Relaxed structures from a DFT study of interstitial H near the interface of amorphous HfO2 on amorphous InGaZnO4

They can include metastable forms and reference structures, such as a clean host or a free molecule. Learned potentials proposed many of the starting structures, and made any amorphous part.

A periodic cell (Ga20HHf40In20O160Zn20, net moment 1 μB), relaxed in r2SCAN:
261
Lattice="11 0 0 0 11 0 0 0 26.3517" pbc="T T T"
O 7.888 1.043 0.053
O 6.062 8.39 0.097
In 1.728 9.308 0.238
O 4.373 5.709 0.43
O 5.187 0.076 0.455
Ga 0.862 4.34 0.709
O 3.449 8.268 0.665
In 9.54 2.156 0.911
O 10.357 5.585 0.853
Zn 5.247 2.017 0.999
O 0.224 7.951 1.111
O 7.628 9.783 1.527
Zn 6.995 7.514 1.598
O 7.187 5.438 1.694
In 4.846 9.574 1.828
O 0.746 10.293 1.842
In 1.883 1.043 1.908
In 9.698 9.565 1.871
O 0.751 2.844 1.971
O 1.843 5.375 1.965
Zn 7.282 0.598 2.082
O 3.662 2.153 2.178
Ga 9.002 5.523 2.235
In 3.654 6.601 2.217
O 6.643 2.421 2.343
O 8.806 7.473 2.294
Ga 0.673 6.781 2.477
O 9.272 0.844 2.65
O 9.233 3.668 2.636
O 5.376 7.758 2.777
O 3.204 10.456 2.825
Zn 2.951 3.775 2.871
Zn 6.221 4.203 2.924
O 2.005 7.838 3.127
O 4.516 4.88 3.429
O 5.852 10.864 3.403
O 10.473 5.942 3.629
Ga 1.614 9.626 3.577
Zn 4.238 0.95 3.709
In 0.111 3.851 3.787
Zn 8.174 2.459 3.865
O 10.365 9.298 3.933
O 1.226 0.644 4.082
O 7.701 6.006 4.517
In 9.158 7.613 4.538
In 10.206 0.383 4.618
O 2.004 4.015 4.562
In 5.822 7.214 4.748
O 3.7 6.83 4.93
Ga 6.849 10.403 4.853
O 6.78 3.303 5.006
O 7.328 8.679 4.983
O 8.183 0.706 5.231
O 10.179 2.66 5.191
O 3.758 1.761 5.38
O 2.076 9.462 5.426
In 3.695 4.8 5.503
Ga 7.299 4.831 5.882
In 2.031 0.66 6.076
Zn 5.447 2.188 6.068
Ga 3.018 8.033 6.094
O 5.999 0.116 6.342
O 5.674 5.628 6.303
O 9.931 7.554 6.51
O 10.978 10.786 6.53
O 4.779 8.504 6.678
Zn 0.4 8.845 6.79
Ga 10.636 3.1 6.93
Ga 7.772 1.013 7.092
O 0.087 4.814 7.403
O 8.361 4.91 7.392
O 1.855 7.484 7.395
O 3.311 4.494 7.522
Ga 4.886 10.165 7.465
O 1.011 1.977 7.58
Ga 9.765 6.134 7.626
O 6.488 2.279 7.705
Zn 5.613 7.015 7.681
O 3.155 10.762 7.688
O 9.222 2.205 7.791
Zn 1.773 5.638 7.984
O 8.499 10.66 8.112
In 10.439 0.465 8.515
O 7.254 7.287 8.655
In 7.829 3.499 8.938
O 0.587 9.562 8.858
Zn 2.055 2.309 9.112
O 5.755 10.417 9.052
Ga 4.275 4.567 9.152
O 4.546 6.482 9.194
In 7.596 9.209 9.239
Ga 2.375 10.036 9.224
Zn 5.527 1.414 9.413
O 10.284 6.654 9.392
O 3.957 2.724 9.535
O 6.113 4.499 9.968
O 2.423 5.45 9.988
O 3.642 8.946 9.974
Ga 10.907 8.346 10.091
O 2.138 0.518 10.231
O 7.189 1.983 10.291
O 10.119 0.991 10.534
In 6.358 6.601 10.504
Ga 3.178 7.18 10.46
O 9.086 3.942 10.604
O 9.274 9.031 10.618
Ga 9.686 5.652 10.844
O 1.328 2.796 10.896
O 1.411 7.873 11.068
O 6.52 8.77 11.083
Ga 4.954 9.863 11.053
In 8.263 0.547 11.312
O 5.074 0.698 11.295
Ga 1.73 4.477 11.418
In 3.395 1.889 11.507
Zn 0.73 0.593 11.644
O 8.19 6.379 11.631
Zn 6.736 3.256 11.724
O 4.544 6.759 11.804
O 0.077 5.108 11.995
O 3.369 3.962 12.196
In 9.901 3.074 12.4
In 8.537 8.394 12.54
O 0.255 9.914 12.534
O 4.282 9.39 12.737
Ga 4.448 5.26 12.809
O 7.956 2.082 12.896
Ga 1.035 8.304 12.938
O 2.595 0.9 13.116
O 6.095 4.443 13.106
O 8.15 10.463 13.073
O 10.362 7.452 13.336
O 10.914 1.587 13.378
O 1.957 6.679 13.46
Zn 5.517 8.23 13.496
Zn 7.665 5.682 13.618
O 7.184 7.542 13.843
O 9.39 4.544 13.931
Zn 10.155 10.702 13.891
O 1.313 3.793 13.98
Hf 0.151 5.723 14.134
Zn 3.297 10.252 14.064
H 2.146 4.161 14.316
Hf 7.438 0.981 14.64
O 4.195 5.61 14.63
Hf 1.663 1.718 14.684
O 1.853 8.863 14.734
O 5.779 2.269 15.118
Hf 2.939 7.18 15.266
O 4.639 8.328 15.341
O 0.47 0.052 15.412
Hf 5.398 4.205 15.442
O 8.848 10.857 15.486
O 7.149 5.132 15.582
O 3.035 0.22 15.749
O 8.585 2.391 15.679
O 5.981 10.831 15.711
O 3.225 2.892 15.774
O 1.583 5.706 15.809
O 10.081 6.048 15.87
Hf 8.955 4.371 16.141
O 0.567 2.363 16.272
Hf 4.584 1.294 16.519
Hf 9.99 1.117 16.592
Hf 1.188 9.664 16.738
Hf 5.857 9.028 16.79
O 7.498 7.973 16.949
O 2.347 7.873 17.146
O 10.726 8.226 17.15
O 5.313 4.321 17.39
Hf 0.497 6.353 17.418
Hf 1.828 3.352 17.538
O 10.797 4.287 17.492
O 8.204 4.646 17.945
O 5.047 7.432 17.906
O 10.478 10.596 17.86
O 5.894 1.508 18.054
O 3.461 2.196 18.222
Hf 6.682 6.117 18.196
Hf 8.985 8.729 18.184
O 2.263 10.343 18.245
O 9.34 1.943 18.326
O 5.041 9.975 18.442
O 2.023 5.179 18.532
O 7.896 10.372 18.555
O 1.062 2.224 18.962
Hf 3.491 8.53 19.001
Hf 5.215 3.21 19.193
Hf 9.886 3.755 19.273
O 10.54 6.085 19.285
O 8.068 7.18 19.251
Hf 9.653 0.407 19.686
Hf 2.546 0.86 19.703
O 5.787 5.305 19.738
O 1.609 7.815 19.688
Hf 6.301 0.263 19.755
O 9.935 8.97 19.985
O 6.825 2.51 20.205
O 4.548 1.282 20.366
Hf 1.359 5.814 20.383
O 8.617 4.725 20.47
O 0.509 0.161 20.599
O 4.218 7.595 20.63
O 2.986 9.938 20.58
O 9.689 2.206 20.775
O 4.109 3.82 20.784
O 0.373 4.112 20.788
O 8.081 0.175 20.934
Hf 9.231 6.612 20.925
Hf 0.741 9.134 21.07
O 5.975 9.891 21.408
O 2.284 1.962 21.451
Hf 4.652 5.718 21.597
O 0.127 7.02 21.74
Hf 7.578 3.541 21.768
Hf 0.392 2.274 21.872
O 7.931 7.796 21.881
O 2.529 5.938 21.986
Hf 4.167 9.212 22.24
Hf 4.131 2.332 22.34
O 6.5 5.188 22.273
Hf 7.891 9.753 22.396
O 2.067 8.687 22.589
O 10.072 9.55 22.56
O 4.043 0.207 22.831
O 8.923 5.545 22.822
O 6.171 2.428 22.885
O 5.078 7.367 23.063
O 4.141 4.287 23.211
O 8.732 2.856 23.292
O 0.582 0.82 23.441
O 0.419 3.403 23.53
Hf 1.521 6.964 23.466
Hf 7.231 6.699 23.558
O 8.502 0.083 24.008
O 7.221 8.75 24.101
O 3.27 2.104 24.301
Hf 9.683 4.406 24.371
Hf 10.389 10.417 24.38
O 3.956 9.246 24.491
O 6.116 0.304 24.562
Hf 7.304 1.991 24.594
O 0.077 6.019 24.581
O 2.943 6.34 24.699
Hf 4.12 0.221 24.866
O 5.881 5.828 24.883
O 0.607 8.618 24.878
Hf 1.197 2.047 24.998
Hf 3.993 4.343 25.183
O 8.49 6.342 25.216
Hf 4.579 7.414 25.325
O 8.219 3.613 25.623
O 5.563 3.064 25.731
Hf 7.263 10.018 25.785
O 10.792 0.787 25.917
O 10.734 3.318 25.92
Hf 10.146 7.27 25.867
O 9.29 9.236 25.896
O 2.247 3.688 25.997
O 2.376 0.37 26.099
Zn 6.822 4.818 26.264

A periodic cell (Ga20HHf40In20O160Zn20, net moment 1 μB), relaxed in r2SCAN:
261
Lattice="11 0 0 0 11 0 0 0 26.3517" pbc="T T T"
O 7.888 1.04 0.044
O 6.066 8.385 0.094
In 1.731 9.303 0.246
O 4.38 5.7 0.428
O 5.179 0.078 0.454
Ga 0.865 4.336 0.712
O 3.45 8.259 0.663
In 9.542 2.159 0.903
O 10.358 5.578 0.859
Zn 5.234 2.019 1.004
O 0.224 7.944 1.116
O 7.62 9.786 1.524
Zn 6.978 7.499 1.604
O 7.18 5.428 1.694
In 4.842 9.571 1.827
O 0.74 10.292 1.835
In 1.874 1.042 1.913
In 9.692 9.569 1.861
O 0.732 2.836 1.968
O 1.839 5.366 1.976
Zn 7.273 0.604 2.073
O 3.651 2.154 2.187
Ga 8.996 5.515 2.229
In 3.648 6.592 2.212
O 6.635 2.43 2.334
O 8.796 7.468 2.28
Ga 0.667 6.775 2.486
O 9.267 0.839 2.631
O 9.223 3.662 2.64
O 5.361 7.755 2.784
O 3.193 10.445 2.825
Zn 2.958 3.772 2.908
Zn 6.202 4.21 2.935
O 1.999 7.835 3.128
O 5.838 10.871 3.39
O 4.503 4.895 3.453
O 10.455 5.937 3.629
Ga 1.604 9.62 3.584
Zn 4.216 0.936 3.716
In 0.101 3.848 3.789
Zn 8.148 2.462 3.859
O 10.346 9.298 3.921
O 1.216 0.627 4.084
O 7.659 6.015 4.514
In 9.122 7.619 4.513
In 10.185 0.386 4.599
O 1.99 4.011 4.581
In 5.78 7.218 4.769
Ga 6.826 10.405 4.843
O 6.753 3.31 4.997
O 3.663 6.827 4.963
O 7.296 8.68 4.977
O 8.155 0.716 5.21
O 10.187 2.646 5.195
O 3.721 1.746 5.382
O 2.051 9.447 5.443
In 3.653 4.808 5.559
Ga 7.262 4.839 5.876
In 2.003 0.649 6.092
Zn 5.406 2.2 6.054
Ga 2.987 8.023 6.136
O 5.964 0.115 6.328
O 5.64 5.625 6.326
O 9.919 7.551 6.467
O 10.949 10.775 6.506
O 4.751 8.492 6.711
Zn 0.382 8.837 6.776
Ga 10.621 3.084 6.94
Ga 7.724 1.015 7.073
O 0.072 4.798 7.413
O 8.334 4.93 7.378
O 1.818 7.473 7.432
Ga 4.864 10.166 7.469
O 0.98 1.952 7.623
O 3.268 4.51 7.59
Ga 9.763 6.129 7.572
O 6.443 2.286 7.685
Zn 5.549 6.986 7.73
O 3.131 10.758 7.711
O 9.173 2.204 7.762
Zn 1.735 5.637 8.08
O 8.442 10.632 8.063
In 10.376 0.438 8.46
O 7.189 7.295 8.697
In 7.773 3.512 8.901
O 0.579 9.582 8.854
O 5.721 10.43 9.059
Zn 2.022 2.291 9.168
Ga 4.185 4.553 9.264
O 4.494 6.47 9.264
O 10.263 6.702 9.322
In 7.554 9.22 9.258
Ga 2.365 10.026 9.251
Zn 5.479 1.415 9.416
O 3.92 2.69 9.566
O 6.068 4.504 10.026
O 3.624 8.926 10.005
O 2.391 5.407 10.119
Ga 10.896 8.355 10.071
O 2.161 0.482 10.311
O 7.138 2.013 10.259
O 10.038 0.984 10.444
O 9.027 3.995 10.545
Ga 3.14 7.16 10.533
In 6.314 6.614 10.55
O 9.27 9.053 10.609
Ga 9.624 5.714 10.754
O 1.325 2.752 10.968
O 1.384 7.911 11.094
O 6.475 8.79 11.116
Ga 4.902 9.87 11.085
In 8.204 0.622 11.313
O 5.088 0.692 11.332
Zn 0.62 0.649 11.54
In 3.398 1.843 11.582
Ga 1.707 4.408 11.624
O 8.175 6.435 11.622
Zn 6.686 3.338 11.69
O 10.994 5.217 11.893
O 4.524 6.775 11.898
O 3.495 3.93 12.147
In 9.797 3.196 12.373
In 8.549 8.455 12.53
O 0.315 10.007 12.586
O 4.202 9.443 12.779
O 7.88 2.165 12.871
Ga 4.452 5.248 12.888
Ga 1.057 8.373 12.962
O 8.102 10.519 13.043
O 10.766 1.603 13.226
O 6.17 4.54 13.153
O 10.378 7.517 13.328
O 2.676 1.072 13.37
Zn 5.525 8.284 13.42
O 1.989 6.738 13.513
O 1.222 3.96 13.619
Zn 7.748 5.796 13.666
O 7.201 7.63 13.844
Zn 10.198 10.751 13.901
O 9.377 4.6 13.951
Hf 0.186 5.743 14.021
Zn 3.302 10.378 14.162
Hf 1.402 2.134 14.465
Hf 7.414 0.993 14.616
O 4.239 5.534 14.733
O 1.863 8.91 14.757
O 5.654 2.283 15.056
Hf 3.051 7.257 15.265
O 4.736 8.287 15.304
Hf 5.697 4.259 15.383
O 8.952 10.896 15.395
O 0.667 0.338 15.541
H 2.396 4.802 15.469
O 8.433 2.381 15.711
O 7.374 5.22 15.659
O 6.089 10.856 15.728
O 1.811 5.489 15.837
O 2.852 2.709 15.864
O 10.354 5.982 15.88
O 0.072 2.806 15.952
O 3.349 10.787 16.072
Hf 9.223 4.27 16.159
Hf 4.527 1.305 16.522
Hf 9.99 1.152 16.574
Hf 1.273 9.747 16.718
Hf 5.884 9.07 16.793
O 7.53 8.024 16.919
O 2.372 7.786 17.108
O 10.812 8.225 17.149
O 5.394 4.252 17.319
Hf 1.744 3.299 17.547
Hf 0.618 6.387 17.518
O 10.888 4.33 17.686
O 10.475 10.578 17.804
O 8.326 4.61 17.925
O 5.089 7.401 17.866
O 5.847 1.458 18.039
Hf 6.754 6.094 18.131
Hf 9.044 8.728 18.142
O 9.303 1.939 18.309
O 3.459 2.256 18.281
O 2.254 10.216 18.346
O 5.117 9.898 18.539
O 7.94 10.366 18.538
O 2.111 5.125 18.58
O 0.999 1.904 18.67
Hf 3.561 8.472 19.014
Hf 5.226 3.207 19.159
O 8.113 7.165 19.201
Hf 9.79 3.726 19.294
O 10.596 6.181 19.296
Hf 9.688 0.377 19.65
Hf 2.57 0.796 19.7
O 5.838 5.281 19.675
O 1.677 7.744 19.677
Hf 6.317 0.236 19.754
O 9.978 8.966 19.968
O 6.854 2.502 20.164
O 4.568 1.254 20.378
Hf 1.382 5.75 20.41
O 8.621 4.757 20.512
O 0.537 0.136 20.616
O 4.276 7.573 20.647
O 3.017 9.9 20.608
O 0.397 4.026 20.693
O 9.701 2.166 20.765
O 4.164 3.818 20.785
O 8.114 0.146 20.908
Hf 9.249 6.657 20.919
Hf 0.795 9.1 21.043
O 2.272 1.991 21.367
O 5.992 9.907 21.445
Hf 4.673 5.704 21.592
O 0.159 7.001 21.745
Hf 7.538 3.532 21.755
Hf 0.385 2.226 21.879
O 7.917 7.807 21.856
O 2.552 5.923 21.998
Hf 4.127 2.319 22.324
O 6.512 5.193 22.272
Hf 4.193 9.21 22.264
Hf 7.911 9.76 22.394
O 2.084 8.673 22.594
O 10.087 9.531 22.561
O 4.026 0.208 22.834
O 8.95 5.602 22.839
O 6.159 2.41 22.867
O 5.093 7.367 23.084
O 4.153 4.276 23.207
O 8.712 2.878 23.269
O 0.609 0.804 23.44
O 0.409 3.393 23.508
Hf 1.528 6.96 23.477
Hf 7.247 6.709 23.563
O 8.519 0.094 23.998
O 7.256 8.746 24.105
O 3.26 2.106 24.286
Hf 9.682 4.412 24.361
Hf 10.4 10.404 24.375
O 3.969 9.249 24.5
O 6.12 0.294 24.557
Hf 7.304 1.984 24.59
O 0.087 6.011 24.595
O 2.952 6.327 24.7
Hf 4.12 0.226 24.87
O 5.894 5.819 24.881
O 0.617 8.61 24.882
Hf 1.198 2.048 25
Hf 3.997 4.335 25.178
O 8.491 6.332 25.237
Hf 4.588 7.403 25.325
O 8.224 3.602 25.616
O 5.562 3.046 25.72
Hf 7.267 10.013 25.786
O 10.789 0.792 25.905
O 10.739 3.325 25.909
Hf 10.149 7.263 25.875
O 9.3 9.239 25.899
O 2.251 3.681 25.998
O 2.375 0.374 26.099
Zn 6.832 4.812 26.262

A periodic cell (Ga20HHf40In20O160Zn20, charge -1), relaxed in r2SCAN:
261
Lattice="11 0 0 0 11 0 0 0 26.3517" pbc="T T T"
O 7.848 1.032 0.076
O 6.006 8.382 0.145
In 1.697 9.306 0.239
O 4.33 5.692 0.438
O 5.159 0.079 0.465
Ga 0.837 4.328 0.726
O 3.399 8.248 0.68
O 10.331 5.569 0.845
In 9.501 2.147 0.901
Zn 5.203 2.015 1.019
O 0.178 7.934 1.146
Zn 6.908 7.46 1.634
O 7.596 9.775 1.556
O 7.125 5.406 1.717
In 4.831 9.551 1.822
In 1.851 1.05 1.886
In 9.66 9.524 1.878
O 0.714 10.281 1.859
O 0.707 2.833 1.98
O 1.789 5.352 2.025
Zn 7.244 0.597 2.093
O 3.619 2.172 2.207
Ga 8.961 5.5 2.191
In 3.613 6.566 2.216
O 8.727 7.428 2.313
O 6.595 2.417 2.36
Ga 0.635 6.784 2.525
O 9.195 3.667 2.617
O 9.224 0.878 2.683
O 5.295 7.734 2.838
O 3.193 10.485 2.774
Zn 2.934 3.774 2.964
Zn 6.173 4.184 2.986
O 1.984 7.831 3.154
O 5.813 10.858 3.403
O 4.479 4.875 3.51
Ga 1.657 9.643 3.55
O 10.413 5.928 3.641
Zn 4.214 0.962 3.72
In 0.061 3.843 3.775
Zn 8.17 2.44 3.869
O 10.245 9.263 3.939
O 1.202 0.632 4.083
In 9.034 7.573 4.535
In 10.184 0.338 4.61
O 1.932 3.965 4.631
O 7.556 5.963 4.597
In 5.688 7.123 4.823
Ga 6.787 10.342 4.85
O 6.761 3.23 5.022
O 3.58 6.718 5.029
O 7.204 8.607 4.991
O 10.103 2.659 5.169
O 8.162 0.59 5.264
O 3.737 1.792 5.408
O 2.205 9.515 5.35
In 3.564 4.711 5.679
Ga 7.197 4.755 5.944
In 2.034 0.592 6.086
Zn 5.463 2.077 6.103
Ga 2.934 8.022 6.098
O 5.897 0.035 6.313
O 5.538 5.472 6.411
O 9.811 7.516 6.496
O 10.976 10.727 6.511
O 4.714 8.368 6.734
Ga 10.611 3.099 6.899
Zn 0.246 8.81 6.872
Ga 7.815 0.892 7.111
O 1.712 7.514 7.34
O 8.314 4.849 7.403
O 1.005 1.959 7.488
O 0.029 4.807 7.451
Ga 4.828 10.06 7.469
Ga 9.683 6.11 7.63
O 6.572 2.17 7.688
O 3.095 10.641 7.729
O 9.252 2.138 7.766
O 3.106 4.417 7.75
Zn 5.459 6.871 7.815
Zn 1.683 5.751 8.143
O 8.541 10.567 8.155
In 10.486 0.473 8.509
Zn 2.233 2.781 8.688
O 7.127 7.227 8.721
O 0.512 9.555 8.86
In 7.861 3.382 8.951
O 5.791 10.324 8.973
O 4.115 2.499 9.262
In 7.538 9.142 9.287
Ga 2.327 9.936 9.305
Zn 5.642 1.247 9.408
O 4.464 6.279 9.357
O 10.121 6.792 9.365
Ga 4.404 4.376 9.465
O 6.255 4.423 9.999
O 3.673 8.85 9.951
O 1.962 5.855 10.08
Ga 10.806 8.421 10.165
O 7.253 1.858 10.346
O 2.115 0.361 10.365
O 10.12 1.056 10.481
O 1.478 2.899 10.527
O 9.054 3.979 10.557
In 6.283 6.565 10.626
Ga 3.112 7.196 10.644
O 9.189 9.173 10.726
Ga 9.555 5.725 10.786
O 1.35 8.226 11.138
O 6.424 8.745 11.122
O 5.034 0.621 11.236
Ga 4.863 9.806 11.169
In 3.355 1.826 11.266
O 3.683 4.112 11.299
Ga 1.658 4.527 11.327
In 8.396 0.501 11.431
Zn 0.68 0.667 11.576
O 8.146 6.484 11.648
Zn 6.83 3.212 11.75
O 10.934 5.21 11.886
O 4.478 6.687 11.953
In 9.905 3.216 12.401
In 8.515 8.499 12.706
O 0.157 10.124 12.661
Ga 4.346 4.984 12.816
O 4.099 9.357 12.791
O 8.157 2.118 12.907
O 6.174 4.482 13.035
Ga 1.007 8.535 13.018
O 0.299 1.898 13.175
O 7.945 10.508 13.163
O 2.897 1.125 13.266
O 1.682 4.302 13.257
O 10.365 7.565 13.338
Zn 5.354 8.056 13.435
O 1.928 6.925 13.45
H 4.036 3.442 13.646
Zn 7.628 5.75 13.619
O 9.399 4.656 13.902
O 7.112 7.585 13.865
Hf 0.21 5.81 14.002
Zn 10.882 0.143 14.18
Hf 2.11 2.643 14.24
Zn 3.346 10.401 14.221
O 4.239 5.705 14.594
Hf 7.77 0.971 14.729
O 1.817 9.007 14.831
O 6.054 2.284 15.144
Hf 2.923 7.205 15.236
Hf 5.376 4.185 15.334
O 4.647 8.265 15.303
O 9.413 0.105 15.442
O 7.128 5.173 15.565
O 8.918 2.498 15.71
O 1.625 5.634 15.733
O 0.997 0.315 15.775
O 0.836 2.808 15.776
O 10.169 6.073 15.809
O 3.474 2.929 15.862
O 6.519 10.886 15.921
Hf 8.963 4.465 16.084
O 3.922 10.733 16.052
Hf 4.885 1.333 16.554
Hf 10.464 1.439 16.716
Hf 5.696 9.172 16.729
Hf 1.105 9.632 16.837
O 7.367 8.094 16.956
O 2.252 7.788 17.142
O 10.642 8.182 17.191
O 5.369 4.335 17.347
Hf 1.965 3.384 17.405
Hf 0.517 6.33 17.352
O 10.787 4.187 17.474
O 8.211 4.721 17.925
O 4.943 7.463 17.892
O 10.455 10.619 17.888
Hf 6.588 6.165 18.087
O 5.997 1.527 18.172
Hf 8.908 8.753 18.156
O 9.322 1.984 18.34
O 3.531 2.271 18.292
O 2.295 10.227 18.288
O 1.063 1.891 18.369
O 2.04 5.159 18.494
O 5.088 9.949 18.601
O 7.92 10.41 18.684
Hf 3.48 8.507 19.012
Hf 5.249 3.281 19.198
Hf 9.757 3.832 19.232
O 10.537 6.046 19.237
O 8.005 7.198 19.192
Hf 9.56 0.46 19.646
Hf 2.564 0.826 19.626
O 5.729 5.381 19.691
O 1.611 7.791 19.724
Hf 6.269 0.225 19.833
O 9.91 8.793 20.007
O 6.833 2.629 20.264
Hf 1.321 5.765 20.335
O 4.552 1.277 20.411
O 8.587 4.825 20.497
O 0.435 0.179 20.562
O 0.425 3.984 20.614
O 2.938 9.961 20.621
O 4.202 7.633 20.686
O 9.626 2.262 20.787
O 4.11 3.843 20.783
Hf 9.199 6.733 20.837
O 8.055 0.195 21.021
Hf 0.71 9.136 21.049
O 2.233 1.974 21.322
O 5.948 9.884 21.509
Hf 4.618 5.737 21.576
O 0.093 6.95 21.734
Hf 0.343 2.241 21.845
Hf 7.596 3.608 21.818
O 7.895 7.798 21.915
O 2.49 5.91 21.955
Hf 4.101 2.338 22.306
O 6.442 5.22 22.273
Hf 4.116 9.217 22.263
Hf 7.854 9.759 22.443
O 2.009 8.667 22.596
O 10.053 9.533 22.575
O 3.986 0.225 22.847
O 6.135 2.461 22.916
O 8.842 5.48 22.866
O 5.026 7.378 23.111
O 4.093 4.288 23.203
O 8.711 2.82 23.343
O 0.568 0.802 23.437
Hf 1.482 6.924 23.421
O 0.382 3.394 23.499
Hf 7.2 6.686 23.574
O 8.48 0.058 24.054
O 7.194 8.728 24.154
O 3.224 2.124 24.292
Hf 9.643 4.398 24.393
Hf 10.375 10.402 24.386
O 3.906 9.263 24.522
O 6.09 0.285 24.563
Hf 7.263 1.984 24.601
O 0.044 6.011 24.578
O 2.902 6.328 24.696
Hf 4.091 0.24 24.869
O 5.845 5.815 24.901
O 0.575 8.618 24.901
Hf 1.161 2.054 24.98
Hf 3.949 4.33 25.164
O 8.464 6.348 25.246
Hf 4.532 7.406 25.318
O 5.513 3.049 25.743
O 8.178 3.604 25.661
Hf 7.235 10.006 25.809
O 10.768 0.785 25.921
O 10.713 3.308 25.924
Hf 10.126 7.261 25.87
O 9.268 9.23 25.934
O 2.211 3.685 26.007
O 2.346 0.382 26.11
Zn 6.751 4.782 26.288
